Relaxed structures from a DFT study of these cases:
- solid Ga(CH5N)H3 (CH5N has SMILES CN); molecular crystal, 4 formula units per primitive cell
- gaseous Ga(CH5N)H3 (CH5N has SMILES CN); 4 formula units per primitive cell

They can include metastable forms, forms that only their symmetry keeps from distorting, and reference structures, such as a clean host or a free molecule. Many lattices were held, and may come from another functional.

The crystal (Ga(CH5N)H3), relaxed in rev-vdW-DF2 with the lattice free:
{"group": "C2/c", "cell": {"a": 18.585, "b": 4.926, "c": 12.26, "beta": 129.74}, "sites": [["C", "8f", 0.1286, 0.1885, 0.3058], ["Ga", "8f", 0.1209, 0.1657, 0.0535], ["H", "8f", 0.0512, 0.3311, 0.9103], ["H", "8f", 0.0514, 0.4656, 0.1417], ["H", "8f", 0.074, 0.0313, 0.254], ["H", "8f", 0.0909, 0.1338, 0.5526], ["H", "8f", 0.1252, 0.3079, 0.3783], ["H", "8f", 0.1655, 0.4867, 0.7439], ["H", "8f", 0.1971, 0.0881, 0.3661], ["H", "8f", 0.2275, 0.205, 0.1238], ["N", "8f", 0.1144, 0.3645, 0.1951]]}

A free molecule (1 C, 1 Ga, 8 H and 1 N atoms), relaxed in rev-vdW-DF2:
11
pbc="F F F"
H -1.225 1.674 -1.172
H -0.413 0.19 -1.771
H -1.731 0.055 -0.586
H -0.287 1.124 1.04
H 0.93 1.249 -0.055
H -0.566 -1.884 1.175
H 1.805 -0.828 1.914
H 1.431 -1.68 -0.62
C -0.875 0.668 -0.898
N 0.113 0.69 0.204
Ga 0.818 -1.258 0.767
